Relaxed surfaces of AlCrZr12N16 (P4/mmm)

Miller indices refer to the conventional cell with roughly a = 6.4 Å, c = 9.0 Å. A slab's termination, or an adsorbate's site, needn't be the most stable one. Unless it was free, the lattice is the bulk crystal's, which may come from another functional.

A (001) slab (2 Al, 2 Cr, 32 N and 24 Zr atoms, net moment 5.8 μB), relaxed in r2SCAN with the first 30 atoms held:
60
Lattice="6.3722 0 0 0 6.3722 0 0 0 30.9337" pbc="T T F"
Zr 3.186 0 12.004
N 1.681 1.681 12.004
N 4.691 1.681 12.004
Zr 0 3.186 12.004
Cr 3.186 3.186 12.004
N 1.681 4.691 12.004
N 4.691 4.691 12.004
N 3.186 3.186 14.137
N 3.186 0 14.249
N 0 3.186 14.249
Zr 1.594 1.594 14.262
Zr 4.778 1.594 14.262
Zr 1.594 4.778 14.262
Zr 4.778 4.778 14.262
N 0 0 14.426
Al 0 0 16.508
Zr 3.186 0 16.508
N 1.479 1.479 16.508
N 4.893 1.479 16.508
Zr 0 3.186 16.508
N 1.479 4.893 16.508
N 4.893 4.893 16.508
N 0 0 18.59
N 3.186 0 18.767
Zr 1.594 1.594 18.754
Zr 4.778 1.594 18.754
N 0 3.186 18.767
Zr 1.594 4.778 18.754
Zr 4.778 4.778 18.754
N 3.186 3.186 18.879
Zr 3.186 0 7.484
Zr 0 3.186 7.484
N 1.435 1.435 7.573
N 4.937 1.435 7.573
N 1.435 4.937 7.573
N 4.937 4.937 7.573
Al 0 0 7.726
N 0 0 9.711
N 3.186 0 9.652
Zr 1.597 1.597 9.747
Zr 4.775 1.597 9.747
N 0 3.186 9.652
Zr 1.597 4.775 9.747
Zr 4.775 4.775 9.747
N 3.186 3.186 9.895
Zr 3.186 0 20.986
N 1.684 1.684 21.046
N 4.688 1.684 21.046
Zr 0 3.186 20.986
Cr 3.186 3.186 21.014
N 1.684 4.688 21.046
N 4.688 4.688 21.046
Zr 1.574 1.574 23.136
Zr 4.798 1.574 23.136
Zr 1.574 4.798 23.136
Zr 4.798 4.798 23.136
N 3.186 0 23.296
N 0 3.186 23.296
N 3.186 3.186 23.259
N 0 0 23.447

A (001) slab (2 Al, 2 Cr, 32 N and 24 Zr atoms, net moment 5.7 μB), relaxed in r2SCAN with the first 30 atoms held:
60
Lattice="6.3722 0 0 0 6.3722 0 0 0 30.883" pbc="T T F"
Al 0 0 12.004
Zr 3.186 0 12.004
N 1.479 1.479 12.004
N 4.893 1.479 12.004
Zr 0 3.186 12.004
N 1.479 4.893 12.004
N 4.893 4.893 12.004
N 0 0 14.086
N 3.186 0 14.263
Zr 1.594 1.594 14.25
Zr 4.778 1.594 14.25
N 0 3.186 14.263
Zr 1.594 4.778 14.25
Zr 4.778 4.778 14.25
N 3.186 3.186 14.375
Zr 3.186 0 16.508
N 1.681 1.681 16.508
N 4.691 1.681 16.508
Zr 0 3.186 16.508
Cr 3.186 3.186 16.508
N 1.681 4.691 16.508
N 4.691 4.691 16.508
N 3.186 3.186 18.641
N 3.186 0 18.753
Zr 1.594 1.594 18.766
Zr 4.778 1.594 18.766
N 0 3.186 18.753
Zr 1.594 4.778 18.766
Zr 4.778 4.778 18.766
N 0 0 18.93
Zr 3.186 0 7.497
Zr 0 3.186 7.497
N 1.72 1.72 7.58
N 4.652 1.72 7.58
N 1.72 4.652 7.58
N 4.652 4.652 7.58
Cr 3.186 3.186 7.707
N 3.186 0 9.653
Zr 1.583 1.583 9.749
Zr 4.789 1.583 9.749
N 0 3.186 9.653
N 3.186 3.186 9.693
Zr 1.583 4.789 9.749
Zr 4.789 4.789 9.749
N 0 0 9.948
Al 0 0 20.962
Zr 3.186 0 20.994
Zr 0 3.186 20.994
N 1.468 1.468 21.059
N 4.904 1.468 21.059
N 1.468 4.904 21.059
N 4.904 4.904 21.059
Zr 1.608 1.608 23.147
Zr 4.765 1.608 23.147
Zr 1.608 4.765 23.147
Zr 4.765 4.765 23.147
N 0 0 23.293
N 3.186 0 23.306
N 0 3.186 23.306
N 3.186 3.186 23.45
